Relaxed structures: amorphous SiO2/HfO2 with an oxide layer of 75% Ta and 25% Rb

Each slab has the added oxide between SiO2 below and HfO2 above. Learned potentials melted, quenched and relaxed it. DFT then relaxed only its middle, for up to 12 steps.

A slab (Hf24O112Rb2Si24Ta6), relaxed in r2SCAN:
168
Lattice="10.5 0 0 0 10.5 0 0 0 30" pbc="T T F"
O 7.487 4.775 5.352
O 4.785 4.361 5.461
O 6.222 2.207 5.624
O 2.153 3.563 5.821
O 9.976 4.324 5.785
O 9.567 6.902 5.817
Si 6.265 3.812 5.91
O 1.538 8.068 6.037
O 0.274 1.742 6.111
Si 8.825 5.439 6.115
O 9.984 9.557 6.206
O 6.051 10.086 6.184
O 8.296 1.01 6.278
Si 3.409 4.463 6.344
Si 0.625 3.317 6.355
O 2.889 5.972 6.366
O 4.306 8.141 6.441
Si 6.728 1.001 6.608
Si 10.488 8.053 6.555
Si 9.77 0.587 6.698
Si 2.859 7.511 6.806
Si 5.507 8.925 7.187
O 6.395 3.799 7.531
O 8.242 5.737 7.601
O 6.797 7.999 7.625
O 0.604 3.731 7.909
O 3.838 4.085 7.878
O 6.477 1.127 8.236
O 0.049 7.833 8.207
O 9.853 0.628 8.305
Si 7.15 6.618 8.418
O 2.609 7.785 8.389
Si 5.287 4.387 8.54
O 4.895 9.647 8.506
O 1.9 1.51 8.568
O 5.663 5.964 8.606
Si 1.23 2.896 9.191
Si 0.653 0.65 9.266
Si 1.278 8.117 9.261
Si 5.895 0.128 9.356
O 1.121 9.687 9.741
O 5.439 3.697 9.949
O 7.569 7.094 9.927
O 7.097 9.737 9.992
O 0.264 1.959 10.206
O 2.01 3.862 10.176
O 5.206 1.054 10.472
O 1.328 7.229 10.618
Si 6.932 8.348 10.813
Si 5.295 2.553 11.076
O 5.335 8.236 11.146
O 3.177 5.474 11.65
Si 2.711 3.921 11.651
O 3.859 2.812 11.767
Si 2.157 6.712 11.943
O 6.567 2.817 12.026
Rb 8.741 4.912 12.094
O 7.747 8.369 12.198
O 3.101 7.868 12.528
Si 4.657 8.325 12.654
O 1.709 3.673 12.899
O 1.056 6.164 13.02
O 4.588 9.783 13.309
O 5.702 7.407 13.53
Si 6.584 2.647 13.677
Si 7.245 7.953 13.714
O 6.396 1.083 13.934
Si 1.204 4.813 13.992
O 8.009 3.116 14.237
O 5.321 3.48 14.209
O 8.317 6.834 14.163
O 10.277 4.316 14.543
Rb 1.49 0.378 14.666
O 7.192 9.232 14.695
Ta 5.18 0.069 15.045
O 2.183 5.036 15.222
O 4.033 1.463 15.373
O 9.401 1.203 15.556
Ta 9.198 3.179 15.854
O 4.207 9.079 15.902
Ta 4.551 3.466 16.03
O 4.865 5.339 15.965
Hf 8.749 6.526 16.08
Hf 8.269 10.197 16.198
O 8.199 4.69 16.32
O 9.401 8.557 16.404
O 1.568 8.714 16.516
O 6.365 0.393 16.556
O 7.02 7.209 16.61
O 5.862 2.827 17.057
O 0.133 6.411 17.107
Si 3.108 8.709 17.054
O 3.082 3.528 17.247
O 0.218 3.641 17.155
Hf 1.723 5.008 17.242
Ta 5.333 6.68 17.272
O 3.336 7.072 17.307
O 8.495 2.515 17.594
Ta 0.217 8.288 17.898
O 3.101 9.905 18.157
O 8.101 10.275 18.183
Hf 6.849 1.522 18.37
O 5.361 8.209 18.445
O 5.691 5.361 18.468
O 0.189 10.086 18.477
Hf 9.761 3.02 19.209
O 9.198 5.061 19.166
O 1.01 1.958 19.278
O 2.04 5.112 19.33
O 9.312 7.874 19.309
O 1.639 8.05 19.272
O 5.751 0.296 19.63
O 5.986 2.883 19.716
Hf 2.011 10.392 19.736
O 8.593 1.555 19.936
Hf 9.051 10.053 20.02
Hf 5.556 8.566 20.335
O 3.188 1.5 20.352
Hf 2.101 3.265 20.395
Hf 5.672 5.161 20.405
O 6.961 6.909 20.428
Ta 8.874 6.219 20.535
O 4.226 6.717 20.611
Hf 2.151 6.783 20.663
Hf 5.07 1.641 20.863
O 0.28 3.783 20.938
O 3.732 9.468 20.939
O 3.968 4.005 21.005
O 7.515 4.616 21.04
O 7.38 9.45 20.978
O 0.383 9.884 20.961
O 0.2 6.475 21.086
O 2.088 2.826 22.584
O 5.59 2.823 22.583
O 9.085 2.825 22.582
O 2.092 8.076 22.588
O 5.585 8.074 22.582
O 9.087 8.074 22.585
O 2.087 0.104 22.78
O 5.586 0.102 22.781
O 9.087 0.101 22.779
O 2.088 5.354 22.779
O 5.588 5.352 22.777
O 9.088 5.353 22.779
Hf 0.337 4.241 23.066
Hf 3.837 4.24 23.065
Hf 7.337 4.24 23.066
Hf 0.337 9.491 23.07
Hf 3.836 9.489 23.07
Hf 7.335 9.49 23.067
Hf 2.087 1.577 24.169
Hf 5.587 1.577 24.17
Hf 9.086 1.577 24.167
Hf 2.089 6.825 24.171
Hf 5.588 6.826 24.167
Hf 9.088 6.826 24.17
O 0.334 2.873 24.54
O 3.838 2.872 24.541
O 7.337 2.874 24.543
O 0.336 8.122 24.545
O 3.841 8.121 24.547
O 7.335 8.123 24.541
O 0.337 0.432 24.594
O 3.835 0.43 24.596
O 7.337 0.431 24.591
O 0.339 5.68 24.593
O 3.839 5.679 24.592
O 7.338 5.681 24.591

A slab (Hf24O112Rb2Si24Ta6), relaxed in r2SCAN:
168
Lattice="10.5 0 0 0 10.5 0 0 0 30" pbc="T T F"
O 8.751 1.072 5.357
O 0.899 1.515 5.474
O 9.747 3.645 5.565
O 7.981 8.925 5.635
O 6.188 0.344 5.835
O 9.071 6.394 5.841
O 3.649 1.097 5.889
Si 9.928 2.061 5.945
Si 7.746 10.481 6.075
O 7.373 4.471 6.214
Si 8.949 4.845 6.346
Si 2.13 1.106 6.473
Si 8.864 7.868 6.516
O 10.311 8.581 6.595
Si 5.07 1.144 6.687
O 5.533 2.681 6.854
O 1.906 10.106 7.049
Si 6.373 3.944 7.364
O 9.815 1.931 7.574
O 2.064 2.247 7.606
O 8.029 0.079 7.68
O 5.334 5.141 7.705
Si 0.784 9.171 7.732
O 9.45 4.824 7.903
O 8.181 7.773 8.001
O 4.922 0.519 8.188
O 1.421 7.861 8.418
Si 9.256 0.728 8.513
O 7.304 3.575 8.658
O 10.433 10.126 8.745
O 3.167 4.187 8.854
Si 4.35 5.271 8.974
Si 2.384 2.801 9.069
O 3.718 6.763 9.053
Si 8.441 4.641 9.171
O 5.898 8.171 9.225
Si 7.377 7.507 9.371
O 7.522 5.91 9.495
Si 2.449 7.548 9.58
Si 4.707 0.999 9.75
O 3.176 1.587 9.847
O 1.057 3.082 9.897
O 8.807 1.183 10.002
O 3.192 8.902 10.062
O 5.558 2.234 10.359
O 9.361 4.333 10.447
O 5.124 5.164 10.369
Si 4.819 8.645 10.371
O 1.698 6.715 10.705
O 5.118 10.227 10.685
O 7.917 7.999 10.819
Si 0.183 3.673 11.112
Si 8.764 1.614 11.585
O 4.864 7.58 11.572
O 10.16 2.378 11.938
Si 5.965 2.633 11.893
O 7.577 2.662 11.871
Si 5.075 5.814 11.87
Rb 1.476 0.1 12.111
O 1.054 4.642 12.051
Si 1.949 5.995 12.138
Si 7.734 7.302 12.31
O 6.605 6.12 12.428
O 5.25 3.996 12.541
O 3.503 5.727 12.462
O 8.695 0.344 12.58
O 9.186 6.645 12.666
O 5.399 1.619 13.006
O 1.304 7.038 13.191
O 2.634 2.248 13.273
O 7.455 8.511 13.333
Si 10.285 7.029 13.795
Ta 4.103 2.835 14.012
Rb 4.824 9.302 14.198
O 9.996 8.556 14.278
Ta 8.617 9.872 14.256
O 10.334 5.894 14.917
O 3.552 4.311 15.104
O 9.684 0.598 15.231
O 4.446 1.688 15.516
O 7.225 9.95 15.514
O 8.305 6.569 16.19
O 3.326 7.254 16.339
O 9.912 3.526 16.402
O 5.459 5.557 16.441
O 1.808 1.455 16.517
Ta 3.282 5.381 16.708
Ta 9.922 5.365 16.682
O 3.536 9.801 16.823
Hf 10.336 1.574 16.856
O 1.418 5.284 16.879
O 1.154 8.52 16.921
Ta 3.561 1.262 17.155
Ta 6.851 6.273 17.324
Si 2.74 8.478 17.271
Hf 7.282 10.028 17.532
O 8.184 1.367 17.587
O 8.121 4.73 17.746
O 8.851 8.844 17.827
O 3.486 3.066 17.95
O 6.243 8.089 17.899
O 5.529 0.648 18.151
O 0.018 0.167 18.323
O 10.081 6.436 18.439
O 3.628 5.706 18.493
Hf 0.13 8.617 18.574
Hf 8.208 3.014 18.819
O 10.14 2.55 18.918
O 2.681 8.335 18.945
O 2.814 0.848 19.01
O 6.395 6.014 19.248
O 6.284 2.951 19.519
O 7.269 9.775 19.705
Hf 2.852 2.93 19.889
O 1.585 4.479 20.036
Hf 6.232 8.056 19.99
Hf 6.059 0.875 20.109
Hf 10.147 0.906 20.188
Hf 2.805 6.072 20.247
Hf 9.678 5.862 20.351
O 0.79 9.632 20.392
O 4.816 9.587 20.41
Hf 2.832 10.054 20.439
O 8.309 4.397 20.456
O 8.179 1.607 20.625
O 4.159 4.35 20.639
Hf 6.118 4.629 20.607
O 0.962 6.955 20.774
O 8.18 7.198 20.767
O 4.348 1.715 20.868
O 1.281 1.812 20.859
O 4.614 7.028 20.863
O 2.821 0.528 22.43
O 6.325 0.527 22.43
O 9.82 0.533 22.432
O 2.819 5.776 22.434
O 6.32 5.778 22.432
O 9.827 5.784 22.437
O 2.822 3.054 22.626
O 6.324 3.054 22.626
O 9.822 3.061 22.623
O 2.822 8.303 22.628
O 6.324 8.304 22.627
O 9.824 8.309 22.626
Hf 1.07 1.943 22.912
Hf 4.572 1.941 22.913
Hf 8.074 1.942 22.915
Hf 1.072 7.191 22.921
Hf 4.572 7.19 22.917
Hf 8.074 7.192 22.916
Hf 2.822 4.526 24.017
Hf 6.323 4.525 24.015
Hf 9.823 4.527 24.018
Hf 2.823 9.777 24.014
Hf 6.324 9.777 24.015
Hf 9.824 9.779 24.016
O 1.071 0.571 24.384
O 4.572 0.569 24.386
O 8.071 0.57 24.39
O 1.071 3.377 24.441
O 4.573 3.377 24.44
O 8.075 3.378 24.443
O 1.073 5.82 24.397
O 4.571 5.819 24.39
O 8.07 5.819 24.387
O 1.073 8.631 24.444
O 4.573 8.628 24.441
O 8.074 8.628 24.443

A slab (Hf24O112Rb2Si24Ta6), relaxed in r2SCAN:
168
Lattice="10.5 0 0 0 10.5 0 0 0 30" pbc="T T F"
O 8.5 3.417 5.052
O 6.526 1.433 5.571
Si 7.221 2.867 5.972
O 3.839 0.305 6.14
O 5.876 3.805 6.185
Si 9.366 3.855 6.442
Si 5.399 0.698 6.537
O 9.153 5.465 6.594
O 0.466 3.497 6.662
O 6.089 9.77 6.804
O 1.533 9.385 6.991
Si 2.679 0.043 7.288
O 8.234 2.994 7.324
O 3.312 3.668 7.285
O 7.688 7.738 7.382
O 1.906 1.447 7.52
Si 4.943 3.433 7.495
Si 1.785 3.06 7.587
O 5.182 1.82 7.727
Si 8.811 6.591 7.715
O 10.291 7.312 7.907
Si 6.584 8.789 7.972
Si 1.046 8.331 8.17
O 2.461 7.602 8.614
O 5.242 8.067 8.595
O 3.459 9.999 8.634
O 5.672 4.279 8.675
O 8.081 5.749 8.912
O 7.314 9.8 9.021
O 1.367 3.552 9.083
Si 3.756 8.474 9.166
O 0.505 9.265 9.384
Si 6.79 4.994 9.567
O 3.468 5.224 9.926
Si 2.315 4.129 10.279
O 8.647 1.446 10.355
O 7.293 3.742 10.407
O 5.97 6.091 10.438
Si 7.958 10.421 10.434
O 2.959 2.729 10.719
O 3.912 7.799 10.666
Si 4.392 6.222 10.83
Si 10.441 8.579 10.814
O 10.247 6.924 10.989
O 8.979 9.262 10.969
Si 8.415 2.91 11.167
O 9.546 4.076 11.422
O 1.433 4.897 11.381
O 5.188 1.893 11.549
O 6.908 0.02 11.696
O 3.033 0.245 11.796
Si 3.609 1.781 11.828
Si 10.464 5.427 11.794
O 0.899 9.124 11.988
O 4.334 5.691 12.346
Si 6.405 1.376 12.485
O 7.695 2.392 12.547
Si 1.891 10.112 12.797
O 3.185 2.393 13.257
O 1.055 0.901 13.392
O 10.356 5.77 13.366
Si 3.804 5.878 13.847
O 2.364 6.642 13.79
O 5.749 1.276 13.938
Rb 8.095 7.675 13.863
O 0.826 3.514 14.048
O 2.528 9.262 14.004
Si 1.792 2.226 14.06
O 5.101 6.513 14.639
O 3.224 4.651 14.721
Ta 1.296 5.328 14.771
O 2.076 1.892 15.595
Si 2.903 9.254 15.592
O 3.992 10.457 15.646
O 7.11 10.489 15.574
Ta 5.441 1.174 15.844
Rb 9.52 1.897 15.854
O 0.56 6.644 15.919
O 6.843 2.72 16.208
Si 4.98 7.012 16.198
O 3.601 7.881 16.187
O 1.549 9.4 16.462
O 4.353 2.573 16.624
O 1.538 4.348 16.591
O 6.201 7.972 16.581
O 8.887 8.519 16.579
Ta 7.298 9.484 17.119
Ta 2.488 2.849 17.212
O 7.95 5.403 17.219
O 5.08 5.691 17.196
Hf 0.183 8.125 17.183
Ta 6.609 4.122 17.397
O 5.644 0.204 17.559
O 8.511 0.308 17.884
O 1.122 1.795 17.898
O 10.358 6.761 18.764
O 7.796 3.602 18.868
O 5.446 3.773 18.915
O 3.326 1.663 19.007
O 2.888 4.209 18.97
O 0.211 9.289 18.958
O 3.048 6.822 19.119
O 6.964 9.237 19.18
O 3.187 9.647 19.236
O 10.323 4.268 19.297
Hf 8.628 5.52 19.253
Hf 1.511 0.46 19.395
Hf 4.713 5.667 19.405
O 6.658 6.282 19.448
Hf 4.869 0.407 19.52
O 6.675 1.376 19.512
Hf 1.421 5.565 19.535
O 10.072 1.181 19.74
Ta 8.313 0.467 19.767
Hf 3.24 3.013 20.704
Hf 6.64 3.113 20.657
O 8.63 7.124 20.685
Hf 6.724 7.973 20.744
Hf 3.15 8.273 20.697
Hf 10.311 8.279 20.694
Hf 10.166 2.932 20.798
O 1.548 1.913 20.883
O 4.853 7.143 20.876
O 4.879 1.884 21.019
O 1.388 7.082 20.955
O 8.335 1.942 21.136
O 8.399 4.468 21.139
O 5.021 9.622 21.114
O 1.527 4.436 21.208
O 4.847 4.495 21.157
O 8.549 9.63 21.151
O 1.435 9.675 21.187
O 3.203 3.282 22.83
O 6.699 3.286 22.833
O 10.205 3.29 22.829
O 3.204 8.534 22.821
O 6.704 8.537 22.826
O 10.204 8.539 22.829
O 3.205 0.56 23.024
O 6.706 0.565 23.018
O 10.205 0.566 23.016
O 3.204 5.808 23.017
O 6.705 5.812 23.02
O 10.203 5.816 23.027
Hf 1.451 4.697 23.312
Hf 4.954 4.693 23.311
Hf 8.455 4.7 23.314
Hf 1.454 9.948 23.308
Hf 4.956 9.947 23.308
Hf 8.455 9.948 23.308
Hf 3.205 2.031 24.414
Hf 6.705 2.031 24.414
Hf 10.206 2.033 24.41
Hf 3.205 7.281 24.405
Hf 6.705 7.284 24.409
Hf 10.205 7.286 24.415
O 1.453 0.882 24.837
O 4.957 0.884 24.835
O 8.456 0.883 24.836
O 1.45 3.325 24.786
O 4.95 3.326 24.79
O 8.456 3.324 24.784
O 1.456 6.135 24.838
O 4.954 6.135 24.831
O 8.452 6.136 24.843
O 1.456 8.576 24.78
O 4.953 8.576 24.779
O 8.454 8.578 24.782

A slab (Hf24O112Rb2Si24Ta6), relaxed in r2SCAN:
168
Lattice="10.5 0 0 0 10.5 0 0 0 29" pbc="T T F"
O 1.021 2.878 5.104
O 8.848 3.365 5.084
O 9.662 0.844 5.234
O 8.934 8.699 5.231
O 3.728 3.622 5.269
O 1.872 5.429 5.291
O 8.555 5.945 5.313
O 5.6 1.878 5.572
Si 10.038 2.383 5.624
O 6.349 4.383 5.566
Si 2.183 3.877 5.699
Si 7.954 4.515 5.83
O 3.03 7.819 5.918
Si 5.149 3.364 6.017
Si 9.135 7.288 6.033
Si 8.817 10.15 5.966
O 4.617 9.996 6.086
O 7.244 10.468 6.083
Si 1.817 6.752 6.246
O 0.26 7.228 6.21
Si 5.798 0.552 6.462
Si 4.233 8.568 6.753
O 5.679 7.827 6.948
O 10.024 2.492 7.252
O 2.139 3.711 7.32
O 8.171 4.303 7.445
O 8.223 7.359 7.391
O 9.385 9.998 7.467
O 4.959 3.397 7.645
O 2.187 6.271 7.757
O 5.723 0.973 8.044
Si 6.803 7.678 8.117
Si 9.48 3.697 8.193
O 0.044 4.913 8.296
O 3.749 8.803 8.267
O 1.15 9.013 8.264
Si 1.66 4.864 8.352
Si 10.202 9.527 8.748
Si 5.401 2.388 8.833
O 6.921 9.088 8.908
O 6.392 6.569 9.21
Si 2.465 8.825 9.228
O 9.155 2.799 9.517
O 10.443 0.433 9.553
O 6.557 3.102 9.76
O 9.348 8.592 9.764
O 4.181 2.17 9.875
O 2.144 4.573 9.854
O 2.393 7.461 10.116
Si 7.88 9.182 10.213
Si 9.364 1.361 10.315
O 2.594 9.974 10.349
O 8.073 0.271 10.583
Si 6.27 6.763 10.819
O 7.218 8.066 11.246
Si 6.751 3.677 11.296
O 4.757 7.095 11.272
O 6.625 5.31 11.422
Si 4.107 2.258 11.494
Si 1.923 4.428 11.46
Si 3.167 7.175 11.498
O 9.875 1.803 11.747
O 0.389 4.196 11.858
O 2.845 3.178 11.957
Si 2.726 10.137 11.973
O 3.939 0.749 12.062
O 5.464 2.98 12.069
O 8.095 3.327 12.081
O 2.553 5.811 12.13
O 2.921 8.504 12.481
O 1.329 0.177 12.565
Si 9.761 3.232 12.634
O 0.132 2.326 13.874
O 9.358 4.285 13.905
Rb 7.672 1.034 14.211
O 3.075 10.27 14.246
Ta 1.101 0.847 14.369
O 0.863 8.276 14.403
O 4.512 7.629 14.533
Rb 5.099 4.557 14.787
Ta 2.658 8.226 14.84
O 5.082 1.856 14.939
O 10.329 10.413 15.271
O 2.292 1.786 15.621
Ta 4.094 0.613 15.707
Ta 9.557 4.488 15.748
O 9.825 6.317 15.656
O 2.316 6.686 15.873
Hf 9.849 8.352 15.931
O 7.08 6.304 16.039
Hf 5.874 7.842 15.974
O 7.928 9.167 15.975
O 8.088 3.168 16.16
O 5.453 9.872 16.255
O 2.791 9.371 16.422
O 0.672 3.845 16.494
O 4.582 6.947 17.328
O 0.638 8.671 17.492
O 3.591 1.093 17.623
Hf 2.061 2.742 17.56
O 6.31 1.352 17.674
O 3.325 4.388 17.68
O 8.978 7.638 17.705
O 1.034 0.934 17.816
O 8.748 1.113 17.794
O 6.32 4.38 17.788
O 8.934 4.687 17.808
Hf 2.616 6.329 17.786
Hf 7.338 10.016 17.835
Ta 7.513 2.826 18.013
O 6.589 8.084 17.994
Hf 7.469 6.203 18.055
Ta 2.163 9.872 18.258
O 2.929 8.143 18.704
O 0.827 6.222 18.907
O 0.751 2.978 19.138
Hf 10.119 8.043 19.245
Hf 10.096 1.044 19.261
Hf 4.866 1.181 19.325
Hf 4.82 4.457 19.29
Hf 4.955 7.866 19.269
O 5.815 9.876 19.319
Hf 10.17 4.651 19.374
O 6.098 2.808 19.637
O 6.076 6.186 19.589
O 8.691 9.755 19.555
O 3.488 2.788 19.706
O 8.72 2.855 19.656
O 0.745 9.795 19.673
O 3.562 6.089 19.751
O 8.821 6.307 19.808
O 3.301 10.271 19.768
O 4.614 1.067 21.409
O 9.861 1.065 21.389
O 4.612 4.566 21.408
O 9.862 4.56 21.393
O 4.615 8.062 21.407
O 9.862 8.065 21.391
O 2.086 1.064 21.596
O 7.333 1.061 21.593
O 2.088 4.56 21.599
O 7.333 4.562 21.586
O 2.089 8.065 21.598
O 7.334 8.061 21.583
Hf 3.204 2.812 21.894
Hf 8.451 2.812 21.871
Hf 3.205 6.313 21.892
Hf 8.453 6.311 21.871
Hf 3.203 9.814 21.891
Hf 8.45 9.811 21.87
Hf 0.61 1.061 22.979
Hf 5.869 1.06 22.99
Hf 0.614 4.559 22.981
Hf 5.87 4.561 22.988
Hf 0.613 8.062 22.979
Hf 5.871 8.059 22.986
O 9.819 2.811 23.346
O 9.82 6.312 23.345
O 9.818 9.817 23.345
O 1.761 2.809 23.415
O 4.575 2.815 23.368
O 7.018 2.812 23.404
O 1.76 6.312 23.408
O 4.574 6.313 23.367
O 7.018 6.311 23.402
O 1.759 9.812 23.412
O 4.574 9.814 23.363
O 7.017 9.806 23.404

A slab (Hf24O112Rb2Si24Ta6), relaxed in r2SCAN:
168
Lattice="10.5 0 0 0 10.5 0 0 0 30" pbc="T T F"
O 0.058 4.29 5.272
O 0.013 8.662 5.264
O 8.322 10.027 5.343
O 9.067 2.102 5.381
O 1.52 6.485 5.515
O 8.272 7.332 5.538
O 2.605 4.09 5.637
O 2.578 8.879 5.604
O 6.614 1.457 5.662
O 8.034 4.657 5.734
Si 9.26 3.594 5.941
Si 9.034 8.709 5.914
Si 8.101 0.973 6.017
Si 1.323 4.971 6.012
Si 1.286 8.006 5.992
O 4.821 10.1 6.027
O 4.25 2.17 6.121
O 4.728 7.453 6.158
Si 5.319 1.043 6.517
Si 3.852 3.66 6.55
O 4.949 4.838 6.46
Si 8.076 6.075 6.541
Si 3.943 8.838 6.454
Si 5.199 6.271 7.164
O 6.773 6.34 7.425
O 9.126 8.83 7.538
O 8.233 0.871 7.64
O 9.481 3.463 7.558
O 1.112 4.947 7.64
O 9.29 6.03 7.623
O 1.049 8.034 7.605
O 3.565 8.89 8.033
O 5.707 0.946 8.108
O 3.523 3.583 8.11
Si 10.117 4.784 8.262
Si 10.39 8.672 8.541
O 4.507 6.543 8.612
Si 7.152 0.854 8.859
O 1.491 1.993 8.886
O 0.339 10.142 9.036
Si 3.995 7.899 9.283
Si 2.71 3.014 9.361
O 7.09 9.989 9.723
O 10.074 4.743 9.837
Si 0.79 0.917 9.882
O 7.517 2.029 9.907
O 9.978 7.856 9.871
O 5.365 8.082 10.175
O 3.786 2.222 10.263
O 2.764 7.742 10.312
O 2.188 4.143 10.398
O 4.495 10.347 10.475
O 10.055 1.639 10.616
Si 5.854 9.527 10.664
O 1.929 0.496 10.98
Si 3.507 0.912 11.149
Si 8.577 2.043 11.161
Si 9.683 4.767 11.4
Si 9.866 7.669 11.481
O 8.613 3.597 11.684
O 9.07 6.245 11.725
Si 2.43 7.388 11.865
Si 2.108 4.428 12.001
O 0.85 7.53 12.076
O 2.869 5.861 12.221
O 6.298 9.462 12.197
O 8.163 1.03 12.307
O 0.502 4.548 12.307
O 9.119 8.834 12.286
O 3.842 1.074 12.696
Rb 6.262 6.522 12.662
O 3.223 8.341 12.874
O 2.762 3.381 13.012
Ta 7.788 9.834 13.296
Ta 2.644 1.676 14.111
Si 3.21 9.063 14.35
O 2.172 10.324 14.329
O 0.858 2.295 14.496
O 7.264 8.512 14.486
O 4.713 9.538 14.599
O 7.42 0.442 14.808
O 8.578 2.981 15.059
Rb 4.406 4.932 15.226
O 7.265 5.953 15.17
O 1.024 5.06 15.385
Ta 10.305 3.531 15.468
O 2.774 7.999 15.511
O 3.649 1.963 15.581
Hf 6.112 9.491 16
O 9.543 10.466 16.172
Hf 8.173 1.502 16.456
O 5.299 7.541 16.645
Ta 7.843 6.537 16.726
O 6.2 0.944 16.761
O 9.366 5.111 16.782
O 9.739 7.561 16.819
Hf 0.83 6.222 16.989
O 10.234 2.594 17.052
O 7.586 8.536 17.247
Ta 3.614 7.876 17.328
O 4.207 9.868 17.285
O 2.989 5.998 17.491
Hf 4.389 1.446 17.564
O 4.473 3.553 17.577
Ta 9.514 9.42 17.688
O 1.542 8.035 17.817
O 6.827 5.512 17.919
O 7.73 2.901 18.092
O 8.292 0.282 18.407
O 0.896 4.761 18.388
O 2.55 2.025 18.456
Hf 9.437 3.995 18.61
O 0.466 10.4 18.554
Hf 2.849 4.133 18.836
Hf 5.931 4.02 18.95
O 5.589 1.892 19.18
O 3.692 8.255 19.3
O 8.997 5.621 19.555
O 9.879 8.368 19.556
Hf 1.478 8.555 19.738
Hf 1.04 1.492 19.756
O 9.711 2.348 19.752
O 4.369 4.806 19.831
Hf 7.569 1.484 19.897
O 6.765 7.498 20.22
O 1.982 3.262 20.583
Hf 8.653 7.189 20.616
Hf 5.248 8.733 20.57
O 1.884 10.349 20.638
O 6.396 10.341 20.644
O 7.056 3.458 20.697
O 1.553 7.01 20.906
O 8.373 1.128 21.813
O 0.57 1.52 22.043
O 3.719 9.196 22.015
O 0.315 4.878 22.298
O 8.532 5.926 22.27
O 8.704 8.757 22.326
O 5.115 5.14 22.386
O 6.019 8.514 22.468
Hf 1.622 3.309 22.632
Hf 6.606 3.622 22.653
Hf 7.048 10.36 22.735
Hf 1.908 10.464 22.667
O 5.912 1.7 22.808
Hf 1.514 6.571 22.889
O 1.056 8.54 23.004
O 2.935 1.86 23.159
Hf 7.186 7.043 23.415
Hf 9.606 1.545 23.578
O 2.55 4.766 23.638
O 8.24 3.04 23.699
Hf 9.395 4.853 23.795
Hf 4.394 8.68 23.87
Hf 9.779 8.823 24.036
O 7.117 5.116 24.101
O 3.098 7.093 24.096
O 8.428 0.001 24.243
O 0.427 0.095 24.188
Hf 4.521 1.45 24.241
O 0.202 3.233 24.221
Hf 4.404 5.353 24.201
O 10.478 6.513 24.281
O 3.199 10.242 24.4
O 5.712 10.261 24.361
O 5.483 7.066 24.634
O 4.852 3.4 24.715
O 8.245 7.801 24.808
